Relaxed structures from a DFT study of interstitial H near the interface of amorphous HfO2 on amorphous InGaZnO4

They can include metastable forms and reference structures, such as a clean host or a free molecule. Learned potentials proposed many of the starting structures, and made any amorphous part.

A periodic cell (Ga20HHf40In20O160Zn20, charge -1), relaxed in HSE06:
261
Lattice="11 0 0 0 11 0 0 0 26.3517" pbc="T T T"
O 7.908 1.054 0.022
O 6.09 8.399 0.064
In 1.728 9.406 0.176
O 4.258 5.939 0.394
O 5.256 0.114 0.486
Ga 0.869 4.325 0.694
O 3.427 8.394 0.674
In 9.597 2.068 0.903
H 5.113 3.884 0.895
O 10.405 5.629 0.934
Zn 5.204 2.092 0.977
O 0.244 7.989 1.091
O 7.672 9.755 1.526
Zn 7.044 7.643 1.64
O 7.252 5.551 1.691
In 4.821 9.624 1.821
O 0.778 10.301 1.844
In 9.739 9.575 1.883
Zn 7.266 0.585 2.042
In 1.903 1.041 1.954
O 0.731 2.819 1.952
O 1.855 5.342 1.97
In 3.6 6.692 2.214
O 3.638 2.128 2.282
Ga 9.015 5.527 2.334
Zn 5.963 4.225 2.351
Ga 0.635 6.743 2.42
O 8.855 7.496 2.384
O 6.622 2.374 2.452
O 9.306 0.779 2.602
O 9.239 3.659 2.661
O 5.363 7.795 2.758
Zn 3.01 3.824 2.873
O 3.203 10.433 2.888
O 1.955 7.799 3.134
O 4.553 4.969 3.449
O 5.866 10.827 3.417
Ga 1.599 9.598 3.583
O 10.502 5.909 3.659
Zn 4.262 0.926 3.755
Zn 8.027 2.593 3.824
In 0.142 3.827 3.778
O 10.392 9.306 3.95
O 1.22 0.621 4.113
In 10.192 0.41 4.591
O 2.039 4.015 4.565
O 7.759 5.957 4.551
In 9.164 7.625 4.553
In 5.844 7.093 4.657
Ga 6.848 10.342 4.861
O 3.72 6.862 4.953
O 7.289 8.605 4.979
O 8.199 0.605 5.249
O 10.268 2.637 5.205
O 6.888 3.163 5.279
O 2.061 9.426 5.445
O 3.757 1.679 5.453
In 3.668 4.856 5.524
Ga 7.303 4.803 5.911
In 2.021 0.61 6.094
Zn 5.429 2.142 6.145
Ga 3.035 8.034 6.137
O 5.677 5.623 6.283
O 5.999 0.063 6.352
O 9.942 7.511 6.495
O 10.969 10.75 6.505
O 4.749 8.489 6.769
Zn 0.417 8.802 6.759
Ga 10.656 3.047 6.95
Ga 7.748 0.974 7.074
O 0.091 4.761 7.439
O 8.342 4.91 7.447
O 1.846 7.426 7.387
O 3.332 4.511 7.547
Ga 4.881 10.153 7.5
O 1.009 1.917 7.621
Ga 9.782 6.088 7.6
Zn 5.572 6.973 7.705
O 3.139 10.723 7.722
O 6.466 2.182 7.797
O 9.202 2.17 7.763
Zn 1.775 5.604 8.065
O 8.454 10.605 8.101
In 10.396 0.381 8.431
O 7.189 7.295 8.699
O 0.602 9.529 8.847
In 7.812 3.44 8.938
O 5.741 10.392 9.082
Zn 2.043 2.253 9.17
Ga 4.224 4.532 9.245
O 4.524 6.433 9.248
O 10.253 6.663 9.343
In 7.562 9.198 9.277
Ga 2.378 9.993 9.262
Zn 5.526 1.385 9.48
O 3.94 2.69 9.564
O 6.116 4.477 9.998
O 3.63 8.898 10.021
O 2.412 5.389 10.1
Ga 10.903 8.319 10.068
O 2.168 0.462 10.294
O 7.198 1.961 10.333
O 10.11 0.897 10.397
In 6.33 6.593 10.538
Ga 3.164 7.127 10.53
O 9.026 3.951 10.616
O 9.28 9.01 10.605
Ga 9.625 5.68 10.787
O 1.356 2.751 10.949
O 1.393 7.883 11.07
O 6.493 8.764 11.1
Ga 4.925 9.836 11.1
O 5.04 0.667 11.318
In 8.36 0.673 11.391
Zn 0.659 0.595 11.557
In 3.389 1.845 11.576
Ga 1.708 4.408 11.62
O 8.172 6.42 11.611
Zn 6.793 3.349 11.716
O 0.009 5.215 11.9
O 4.546 6.724 11.86
O 3.476 3.912 12.17
In 9.891 3.238 12.472
In 8.58 8.436 12.534
O 0.301 9.94 12.569
O 4.251 9.414 12.787
O 7.96 2.166 12.917
Ga 4.46 5.224 12.883
Ga 1.053 8.309 12.952
O 8.103 10.496 13.02
O 6.179 4.522 13.145
O 10.785 1.548 13.183
O 2.651 1.013 13.32
O 10.387 7.477 13.349
O 2.01 6.69 13.449
Zn 5.536 8.267 13.505
O 1.147 3.903 13.583
Zn 7.758 5.788 13.705
O 7.235 7.625 13.831
O 9.393 4.605 13.979
Zn 10.29 10.711 13.958
Hf 0.228 5.72 14.123
Zn 3.275 10.314 14.145
Hf 1.434 2.111 14.457
Hf 7.441 0.968 14.636
O 4.262 5.52 14.71
O 1.851 8.847 14.737
O 5.669 2.259 15.069
Hf 2.986 7.135 15.269
O 4.713 8.205 15.331
Hf 5.669 4.236 15.396
O 8.985 10.891 15.392
O 0.682 0.311 15.513
O 8.451 2.354 15.725
O 7.348 5.183 15.652
O 6.095 10.826 15.712
O 2.883 2.622 15.826
O 1.645 5.655 15.817
O 0.107 2.792 15.918
O 10.203 6.008 15.902
O 3.357 10.732 16.053
Hf 9.185 4.269 16.188
Hf 4.524 1.264 16.51
Hf 10.025 1.16 16.579
Hf 1.314 9.721 16.714
Hf 5.833 9.041 16.785
O 7.51 8.058 16.922
O 2.398 7.843 17.132
O 10.806 8.252 17.12
O 5.386 4.282 17.329
Hf 0.595 6.401 17.438
Hf 1.758 3.345 17.458
O 10.873 4.327 17.643
O 10.477 10.588 17.809
O 8.303 4.62 17.949
O 5.094 7.406 17.921
O 5.833 1.459 18.021
Hf 9.04 8.751 18.124
O 3.464 2.288 18.24
Hf 6.735 6.101 18.167
O 9.334 1.972 18.292
O 2.259 10.235 18.349
O 2.093 5.141 18.536
O 5.102 9.915 18.527
O 1.031 1.936 18.588
O 7.956 10.396 18.552
Hf 3.549 8.492 19.044
Hf 5.202 3.206 19.144
O 8.118 7.182 19.187
Hf 9.813 3.775 19.298
O 10.581 6.128 19.304
Hf 9.662 0.403 19.632
Hf 6.304 0.251 19.747
Hf 2.554 0.83 19.656
O 5.841 5.272 19.701
O 1.668 7.764 19.689
O 9.976 8.939 19.954
O 6.848 2.501 20.106
O 4.548 1.284 20.338
Hf 1.368 5.761 20.362
O 8.637 4.777 20.542
O 0.513 0.156 20.589
O 3.003 9.93 20.622
O 9.705 2.185 20.732
O 0.416 4.021 20.69
O 4.258 7.575 20.676
O 4.159 3.843 20.791
O 8.104 0.161 20.909
Hf 9.247 6.691 20.906
Hf 0.782 9.115 21.04
O 2.253 1.998 21.322
O 5.982 9.918 21.431
Hf 4.644 5.717 21.614
Hf 7.486 3.54 21.708
O 0.155 7.007 21.727
O 7.877 7.815 21.836
Hf 0.372 2.222 21.854
O 2.529 5.901 21.975
Hf 4.088 2.343 22.304
O 6.487 5.206 22.283
Hf 4.173 9.269 22.302
Hf 7.88 9.77 22.383
O 10.088 9.516 22.536
O 2.081 8.67 22.59
O 4.094 0.258 22.834
O 6.146 2.365 22.754
O 8.932 5.666 22.869
O 5.11 7.424 23.12
O 8.665 2.893 23.202
O 4.154 4.271 23.26
O 0.552 0.816 23.421
Hf 1.518 6.946 23.446
O 0.342 3.387 23.5
Hf 7.219 6.732 23.546
O 8.544 0.096 23.967
O 3.046 2.05 24.124
O 7.345 8.722 24.107
Hf 9.645 4.385 24.304
Hf 10.392 10.398 24.337
O 6.183 0.146 24.486
Hf 7.223 1.947 24.527
O 3.946 9.361 24.528
O 0.075 6.003 24.592
O 2.966 6.361 24.636
Hf 4.191 0.404 24.874
O 5.846 5.793 24.905
O 0.626 8.614 24.869
Hf 1.181 2.063 24.976
Hf 4.081 4.393 25.233
O 5.318 2.529 25.34
O 8.481 6.359 25.278
Hf 4.542 7.498 25.334
O 8.09 3.622 25.495
Hf 7.307 9.995 25.773
O 10.823 0.757 25.902
O 10.673 3.346 25.928
Hf 10.182 7.277 25.866
O 9.33 9.236 25.894
O 2.265 3.716 25.959
O 2.426 0.458 26.14
Zn 7.107 5.109 26.198

A periodic cell (Ga20HHf40In20O160Zn20, charge -1), relaxed in HSE06:
261
Lattice="11 0 0 0 11 0 0 0 26.3517" pbc="T T T"
O 6.047 8.425 0.099
In 1.694 9.352 0.266
O 4.307 5.798 0.419
O 5.152 0.127 0.462
O 3.424 8.333 0.64
In 9.581 2.019 0.832
Ga 0.785 4.312 0.752
Zn 5.122 2.047 1.035
O 10.329 5.588 0.967
O 0.155 7.996 1.134
H 8.677 3.4 1.284
O 7.668 9.809 1.482
Zn 6.938 7.452 1.573
O 7.153 5.396 1.653
In 4.824 9.597 1.802
O 0.694 10.339 1.839
In 9.673 9.525 1.909
Zn 7.247 0.632 1.986
In 1.805 1.092 1.959
O 1.818 5.398 1.958
O 0.617 2.894 2.067
O 3.551 2.189 2.247
In 3.624 6.646 2.2
Ga 8.939 5.495 2.314
O 8.726 7.431 2.345
O 6.488 2.383 2.446
Ga 0.657 6.811 2.477
O 9.201 0.877 2.712
O 5.343 7.79 2.774
O 3.186 10.475 2.795
Zn 2.887 3.851 2.9
Zn 6.145 4.227 2.889
O 2.015 7.891 3.061
O 4.468 4.937 3.438
O 5.832 10.86 3.382
O 9.052 4.053 3.48
Ga 1.634 9.649 3.579
Zn 4.212 0.951 3.711
Zn 8.029 2.449 3.827
O 10.571 6.117 3.759
O 10.29 9.322 3.948
In 0.067 3.974 3.966
O 1.223 0.564 4.096
In 9.117 7.627 4.549
In 10.18 0.414 4.605
O 2.006 4.097 4.621
O 7.57 6.132 4.606
In 5.78 7.3 4.77
Ga 6.84 10.458 4.83
O 3.684 6.895 4.946
O 7.299 8.743 5.001
O 6.641 3.315 5.07
O 8.154 0.762 5.256
O 10.487 2.508 5.304
O 3.702 1.66 5.428
O 2.041 9.429 5.446
In 3.669 4.893 5.545
Ga 7.222 4.851 5.863
In 1.976 0.619 6.106
Zn 5.376 2.183 6.1
Ga 2.997 8.041 6.151
O 5.968 0.118 6.337
O 5.6 5.643 6.335
O 9.893 7.525 6.518
O 10.943 10.734 6.512
O 4.752 8.498 6.733
Zn 0.377 8.793 6.76
Ga 10.675 3.022 7.026
Ga 7.72 1.004 7.103
O 8.307 4.902 7.377
O 1.824 7.432 7.408
O 0.061 4.758 7.471
Ga 4.868 10.175 7.468
O 3.292 4.506 7.571
Ga 9.741 6.086 7.594
O 1 1.868 7.707
O 6.448 2.253 7.735
Zn 5.541 6.979 7.74
O 3.121 10.707 7.715
O 9.182 2.182 7.8
Zn 1.745 5.605 8.084
O 8.43 10.618 8.095
In 10.38 0.373 8.446
O 7.176 7.289 8.703
In 7.785 3.482 8.915
O 0.593 9.538 8.86
O 5.73 10.409 9.05
Zn 2.064 2.235 9.21
Ga 4.199 4.539 9.252
O 4.498 6.442 9.27
O 10.231 6.661 9.343
In 7.544 9.199 9.262
Ga 2.373 9.992 9.268
Zn 5.513 1.392 9.459
O 3.951 2.688 9.579
O 6.102 4.496 9.999
O 3.625 8.897 10.028
O 2.404 5.38 10.125
Ga 10.888 8.318 10.064
O 2.195 0.448 10.325
O 7.182 1.975 10.287
O 10.095 0.903 10.411
Ga 3.15 7.127 10.549
O 8.989 3.965 10.615
In 6.319 6.603 10.552
O 9.264 9.016 10.592
Ga 9.616 5.684 10.794
O 1.365 2.733 10.981
O 1.38 7.879 11.066
O 6.478 8.77 11.084
Ga 4.912 9.838 11.105
O 5.067 0.662 11.32
In 8.32 0.679 11.361
Zn 0.659 0.615 11.554
In 3.417 1.836 11.598
Ga 1.711 4.395 11.644
O 8.166 6.432 11.618
Zn 6.8 3.373 11.69
O 10.997 5.192 11.901
O 4.543 6.731 11.877
O 3.491 3.904 12.176
In 9.871 3.233 12.463
In 8.577 8.45 12.529
O 0.296 9.943 12.55
O 4.245 9.416 12.791
O 7.947 2.172 12.886
Ga 4.468 5.221 12.887
Ga 1.051 8.315 12.947
O 8.059 10.505 12.992
O 6.188 4.527 13.144
O 10.79 1.564 13.193
O 2.666 1.017 13.337
O 10.385 7.48 13.341
O 2.009 6.694 13.439
Zn 5.535 8.269 13.502
O 1.172 3.92 13.594
Zn 7.758 5.8 13.709
O 7.237 7.639 13.833
Zn 10.307 10.718 13.943
O 9.395 4.606 13.975
Hf 0.228 5.725 14.119
Zn 3.278 10.316 14.154
Hf 1.445 2.123 14.459
Hf 7.43 0.959 14.606
O 4.267 5.518 14.714
O 1.852 8.851 14.729
O 5.664 2.252 15.067
Hf 2.991 7.138 15.257
O 4.719 8.209 15.329
Hf 5.673 4.229 15.394
O 8.978 10.875 15.351
O 0.689 0.308 15.492
O 7.351 5.18 15.649
O 8.451 2.347 15.682
O 6.101 10.824 15.713
O 2.892 2.617 15.84
O 1.653 5.666 15.809
O 0.111 2.783 15.918
O 10.208 6.001 15.901
O 3.36 10.735 16.059
Hf 9.193 4.258 16.174
Hf 10.015 1.146 16.536
Hf 4.537 1.257 16.523
Hf 1.319 9.728 16.708
Hf 5.854 9.032 16.778
O 7.519 8.02 16.911
O 2.411 7.849 17.125
O 10.817 8.243 17.112
O 5.399 4.274 17.329
Hf 0.609 6.398 17.435
Hf 1.775 3.337 17.474
O 10.893 4.324 17.635
O 10.497 10.584 17.767
O 8.312 4.598 17.931
O 5.108 7.403 17.911
O 5.864 1.465 18.033
Hf 9.045 8.723 18.108
O 9.329 1.945 18.244
Hf 6.745 6.086 18.15
O 3.484 2.272 18.253
O 2.26 10.246 18.345
O 2.109 5.133 18.54
O 5.108 9.916 18.509
O 7.956 10.366 18.512
O 1.045 1.956 18.63
Hf 3.55 8.489 19.014
Hf 5.226 3.206 19.16
O 8.132 7.167 19.184
Hf 9.832 3.725 19.266
O 10.595 6.136 19.295
Hf 9.692 0.364 19.598
Hf 6.32 0.241 19.729
Hf 2.572 0.828 19.677
O 5.846 5.272 19.692
O 1.672 7.754 19.674
O 9.984 8.992 19.93
O 6.854 2.511 20.164
O 4.573 1.269 20.358
Hf 1.373 5.747 20.364
O 8.641 4.736 20.49
O 0.544 0.142 20.584
O 3.015 9.912 20.6
O 9.757 2.136 20.65
O 0.405 4.019 20.692
O 4.257 7.577 20.651
O 4.172 3.821 20.793
O 8.119 0.135 20.876
Hf 9.255 6.632 20.892
Hf 0.796 9.107 21.016
O 2.275 1.985 21.367
O 5.995 9.903 21.418
Hf 4.651 5.714 21.615
Hf 7.536 3.563 21.734
O 0.151 7.002 21.72
Hf 0.37 2.197 21.847
O 7.923 7.78 21.84
O 2.529 5.919 21.978
Hf 4.123 2.335 22.326
O 6.495 5.206 22.281
Hf 4.186 9.224 22.252
Hf 7.906 9.722 22.335
O 10.109 9.507 22.537
O 2.073 8.679 22.58
O 4.035 0.23 22.827
O 8.933 5.581 22.809
O 6.188 2.411 22.86
O 8.869 2.765 23.053
O 5.073 7.377 23.076
O 4.144 4.275 23.225
O 0.602 0.799 23.432
Hf 1.511 6.965 23.444
O 0.484 3.39 23.456
Hf 7.232 6.7 23.573
O 8.54 0.071 23.92
O 7.235 8.754 24.058
Hf 9.73 4.36 24.232
O 3.249 2.11 24.285
Hf 10.428 10.365 24.334
Hf 7.436 1.862 24.417
O 6.115 0.279 24.532
O 3.965 9.276 24.472
O 0.069 6.018 24.578
O 2.931 6.361 24.675
Hf 4.12 0.24 24.867
O 5.875 5.873 24.91
O 0.628 8.617 24.895
Hf 1.212 2.074 24.976
O 8.066 3.669 25.172
Hf 3.942 4.387 25.209
O 8.477 6.408 25.231
Hf 4.562 7.436 25.32
Hf 7.284 9.992 25.748
O 10.741 3.362 25.826
O 9.298 9.224 25.828
O 10.78 0.796 25.878
O 5.43 3.176 25.874
Hf 10.136 7.246 25.871
O 2.355 0.393 26.099
O 2.224 3.668 26.06
Zn 6.826 4.713 26.22
O 7.869 1.004 26.292

A periodic cell (Ga20HHf40In20O160Zn20, net moment 1 μB), relaxed in HSE06:
261
Lattice="11 0 0 0 11 0 0 0 26.3517" pbc="T T T"
O 7.871 1.028 0.032
O 6.048 8.389 0.098
In 1.717 9.327 0.238
O 5.176 0.077 0.439
O 4.36 5.729 0.618
Ga 0.916 4.354 0.707
O 3.417 8.267 0.669
In 9.52 2.173 0.86
O 10.394 5.633 0.901
Zn 5.26 2.029 0.991
H 5.253 5.578 0.952
O 0.169 8.011 1.09
O 7.659 9.762 1.501
Zn 7.001 7.593 1.644
O 7.131 5.434 1.666
In 4.807 9.582 1.801
O 0.739 10.33 1.811
In 1.883 1.056 1.928
O 1.857 5.43 1.946
In 9.711 9.595 1.858
O 0.821 2.888 1.994
Zn 7.285 0.588 2.057
O 3.67 2.138 2.179
O 6.651 2.419 2.333
Ga 8.967 5.52 2.258
O 8.797 7.452 2.318
Ga 0.578 6.76 2.402
In 3.548 6.694 2.476
O 9.273 0.861 2.613
O 9.234 3.67 2.603
O 5.354 7.788 2.796
O 3.176 10.431 2.817
Zn 2.955 3.769 2.877
Zn 6.222 4.177 2.995
O 1.865 7.85 3.132
O 4.503 4.879 3.443
O 5.85 10.848 3.363
O 10.447 5.925 3.631
Ga 1.558 9.645 3.582
Zn 4.226 0.917 3.707
Zn 8.178 2.455 3.848
In 0.11 3.863 3.791
O 10.339 9.32 3.905
O 1.21 0.619 4.085
O 7.679 6.007 4.511
In 9.152 7.615 4.527
In 10.188 0.392 4.606
O 2.003 4.054 4.557
In 5.832 7.241 4.774
Ga 6.841 10.406 4.823
O 3.679 6.848 4.858
O 6.765 3.318 4.986
O 7.334 8.689 4.952
O 8.166 0.706 5.209
O 10.2 2.647 5.178
O 3.732 1.696 5.385
O 2.062 9.444 5.417
In 3.665 4.824 5.535
Ga 7.268 4.84 5.882
In 2.02 0.616 6.093
Zn 5.416 2.18 6.064
Ga 3 8.019 6.077
O 5.973 0.09 6.306
O 5.646 5.661 6.281
O 9.927 7.508 6.472
O 10.961 10.742 6.492
O 4.762 8.463 6.661
Zn 0.399 8.792 6.782
Ga 10.633 3.047 6.938
Ga 7.735 0.977 7.082
O 1.844 7.412 7.344
O 0.075 4.76 7.416
O 8.328 4.896 7.39
Ga 4.877 10.134 7.443
O 0.997 1.918 7.597
O 3.318 4.515 7.558
Ga 9.766 6.086 7.584
O 6.471 2.25 7.685
Zn 5.535 6.971 7.74
O 3.136 10.688 7.693
O 9.193 2.166 7.761
Zn 1.756 5.597 8.064
O 8.452 10.587 8.054
In 10.386 0.378 8.434
O 7.175 7.287 8.695
O 0.595 9.512 8.833
In 7.793 3.459 8.919
O 5.741 10.391 9.017
Zn 2.023 2.249 9.164
Ga 2.375 9.983 9.248
Ga 4.202 4.523 9.26
O 4.505 6.432 9.27
O 10.244 6.647 9.335
In 7.556 9.196 9.265
Zn 5.495 1.37 9.435
O 3.93 2.669 9.547
O 6.096 4.477 10.012
O 3.623 8.889 10.018
O 2.401 5.376 10.112
Ga 10.894 8.306 10.064
O 2.151 0.452 10.276
O 7.164 1.954 10.273
O 10.077 0.893 10.401
In 6.326 6.592 10.547
Ga 3.15 7.119 10.55
O 8.991 3.947 10.618
O 9.272 9 10.601
Ga 9.618 5.67 10.786
O 1.351 2.73 10.956
O 1.382 7.872 11.075
O 6.479 8.767 11.093
Ga 4.904 9.82 11.107
O 5.039 0.644 11.294
In 8.295 0.65 11.354
Zn 0.637 0.596 11.545
In 3.386 1.822 11.563
Ga 1.702 4.388 11.628
O 8.169 6.415 11.622
Zn 6.776 3.351 11.689
O 10.992 5.184 11.91
O 4.545 6.719 11.885
O 3.485 3.894 12.155
In 9.851 3.217 12.464
In 8.574 8.428 12.533
O 0.315 9.944 12.578
O 4.232 9.397 12.791
O 7.923 2.149 12.892
Ga 4.464 5.2 12.884
Ga 1.044 8.304 12.953
O 8.12 10.496 13.024
O 10.776 1.555 13.203
O 6.187 4.51 13.167
O 2.657 1.013 13.327
O 10.384 7.467 13.357
O 2.004 6.684 13.456
Zn 5.52 8.23 13.479
O 1.173 3.906 13.6
Zn 7.762 5.788 13.713
O 7.23 7.624 13.842
Zn 10.252 10.71 13.928
O 9.388 4.587 13.997
Hf 0.225 5.708 14.121
Zn 3.26 10.307 14.137
Hf 1.431 2.107 14.452
Hf 7.437 0.958 14.626
O 4.258 5.493 14.716
O 1.847 8.832 14.753
O 5.67 2.244 15.08
Hf 2.99 7.115 15.262
O 4.72 8.18 15.326
Hf 5.681 4.224 15.388
O 8.972 10.873 15.398
O 0.676 0.298 15.522
O 8.454 2.343 15.717
O 7.351 5.188 15.691
O 6.097 10.812 15.717
O 2.883 2.592 15.844
O 1.655 5.642 15.831
O 0.115 2.774 15.943
O 10.213 5.991 15.916
O 3.357 10.711 16.052
Hf 9.195 4.253 16.194
Hf 4.527 1.238 16.509
Hf 10.019 1.136 16.571
Hf 1.32 9.711 16.698
Hf 5.849 9.015 16.761
O 7.523 8.019 16.942
O 2.413 7.829 17.141
O 10.818 8.235 17.14
O 5.399 4.274 17.332
Hf 0.611 6.384 17.442
Hf 1.768 3.325 17.467
O 10.891 4.317 17.658
O 10.481 10.577 17.823
O 5.106 7.389 17.913
O 5.856 1.446 18.029
O 8.323 4.598 17.973
Hf 6.765 6.09 18.136
Hf 9.056 8.727 18.137
O 3.482 2.255 18.249
O 9.348 1.958 18.301
O 2.268 10.225 18.345
O 5.11 9.898 18.509
O 1.047 1.943 18.645
O 2.111 5.12 18.555
O 7.97 10.373 18.562
Hf 3.551 8.475 18.994
Hf 5.229 3.192 19.122
O 8.14 7.157 19.202
Hf 9.834 3.759 19.305
O 10.604 6.1 19.336
Hf 9.675 0.395 19.633
Hf 6.319 0.223 19.724
Hf 2.563 0.812 19.652
O 5.864 5.27 19.699
O 1.682 7.739 19.696
O 9.993 8.9 19.98
O 6.845 2.483 20.15
O 4.564 1.241 20.356
Hf 1.389 5.734 20.373
O 0.523 0.141 20.607
O 8.661 4.758 20.568
O 2.996 9.893 20.61
O 0.439 3.998 20.722
O 4.277 7.576 20.654
O 9.713 2.169 20.75
O 4.176 3.808 20.756
O 8.109 0.145 20.911
Hf 9.272 6.679 20.917
Hf 0.813 9.09 21.033
O 2.284 1.966 21.356
O 5.99 9.901 21.432
Hf 4.685 5.698 21.547
Hf 7.511 3.531 21.717
Hf 0.398 2.19 21.849
O 0.183 6.998 21.765
O 7.901 7.8 21.868
O 2.564 5.906 21.989
Hf 4.192 9.206 22.228
Hf 4.136 2.285 22.267
O 6.504 5.195 22.299
Hf 7.905 9.761 22.38
O 2.096 8.649 22.602
O 10.07 9.537 22.566
O 4.021 0.206 22.828
O 6.158 2.397 22.857
O 8.953 5.654 22.89
O 5.087 7.362 23.1
O 8.694 2.896 23.225
O 4.154 4.254 23.154
O 0.63 0.802 23.448
O 0.406 3.366 23.5
Hf 1.561 6.929 23.453
Hf 7.226 6.717 23.554
O 8.511 0.104 23.985
O 7.239 8.747 24.1
O 3.295 2.133 24.276
Hf 9.741 4.377 24.294
Hf 10.401 10.409 24.358
O 6.119 0.286 24.542
O 3.972 9.261 24.488
Hf 7.308 1.963 24.555
O 0.097 6.016 24.587
O 2.984 6.295 24.759
Hf 4.125 0.244 24.855
O 0.622 8.624 24.881
Hf 1.213 2.054 25.006
O 5.836 5.809 24.957
Hf 4.041 4.278 25.078
O 8.453 6.337 25.286
Hf 4.56 7.467 25.305
O 8.311 3.54 25.592
O 5.585 3.04 25.691
Hf 10.147 7.277 25.846
Hf 7.271 10.012 25.768
O 10.768 0.829 25.887
O 10.784 3.36 25.927
O 9.293 9.24 25.851
O 2.296 3.695 25.977
O 2.369 0.388 26.074
Zn 7.102 4.904 26.16
